Relaxed surfaces of Pt3Te2 (R-3m)

Miller indices refer to the conventional cell with roughly a = 3.9 Å, c = 24.8 Å. A slab's termination, or an adsorbate's site, needn't be the most stable one. Unless it was free, the lattice is the bulk crystal's, which may come from another functional.

A (0001) slab (6 Pt and 4 Te atoms), relaxed in r2SCAN+D4:
10
Lattice="4.0213 0 0 -2.0106 3.4825 0 0 0 27.0808" pbc="T T F"
Te 0 0 7.12
Pt 2.011 1.161 8.265
Pt 0 2.322 9.606
Pt 0 0 10.968
Te 2.011 1.161 12.109
Te 0 2.322 14.971
Pt 0 0 16.113
Pt 2.011 1.161 17.474
Pt 0 2.322 18.815
Te 0 0 19.961
